Relaxed surfaces of Ca2RuO4 (Pbca)

Miller indices refer to the conventional cell with roughly a = 5.4 Å, b = 5.6 Å, c = 11.8 Å. A slab's termination, or an adsorbate's site, needn't be the most stable one. Unless it was free, the lattice is the bulk crystal's, which may come from another functional.

A (001) slab with H added as an adsorbate (8 Ca, 1 H, 16 O and 4 Ru atoms, net moment 1 μB), relaxed in r2SCAN with the first 10 atoms held:
29
Lattice="5.3546 0 0 0 5.7296 0 0 0 24.6568" pbc="T T F"
O 0.416 0.171 6.279
O 2.259 3.032 6.281
Ca 0.056 2.447 6.52
Ca 2.618 5.309 6.52
O 3.676 1.105 7.797
O 4.353 3.979 7.794
Ru 2.682 2.862 8.155
Ru 5.348 5.727 8.154
O 1 1.753 8.513
O 1.676 4.624 8.514
Ca 2.674 0.403 9.901
Ca 0.004 3.27 9.892
O 3.094 2.73 10.081
O 4.939 5.583 10.075
O 2.226 5.57 12.028
O 0.409 2.714 12.119
Ca 0.007 0.377 12.246
Ca 2.664 3.3 12.241
O 3.653 1.696 13.631
O 4.266 4.576 13.609
Ru 5.298 2.844 14.018
Ru 2.612 5.701 14.021
O 0.985 1.132 14.448
O 1.571 4.054 14.519
Ca 2.639 2.39 15.595
Ca 5.164 5.306 15.573
O 4.795 3.048 15.895
O 3.011 0.184 16.232
H 2.573 5.191 16.692

A (001) slab (8 Ca, 16 O and 4 Ru atoms), relaxed in r2SCAN with the first 10 atoms held:
28
Lattice="5.3546 0 0 0 5.7296 0 0 0 24.6568" pbc="T T F"
O 0.416 0.171 6.279
O 2.259 3.032 6.281
Ca 0.056 2.447 6.52
Ca 2.618 5.309 6.52
O 3.676 1.105 7.797
O 4.353 3.979 7.794
Ru 2.682 2.862 8.155
Ru 5.348 5.727 8.154
O 1 1.753 8.513
O 1.676 4.624 8.514
Ca 2.674 0.405 9.892
Ca 0.004 3.271 9.891
O 3.093 2.724 10.077
O 4.938 5.587 10.078
O 0.415 2.725 12.08
O 2.259 5.585 12.08
Ca 5.35 0.407 12.264
Ca 2.679 3.27 12.265
O 3.676 1.752 13.643
O 4.352 4.624 13.644
Ru 0.002 2.863 14.003
Ru 2.67 5.727 14.002
O 0.998 1.108 14.36
O 1.672 3.98 14.363
Ca 2.73 2.445 15.636
Ca 5.295 5.31 15.637
O 3.092 0.169 15.877
O 4.934 3.031 15.876
